Relaxed crystal structures

B2CS (P-4m2), relaxed in r2SCAN+rVV10:
{"group": "P-4m2", "cell": {"a": 2.897, "c": 4.181}, "sites": [["C", "1a", 0, 0, 0], ["S", "1c", 0.5, 0.5, 0.5], ["B", "2g", 0, 0.5, 0.1989]]}
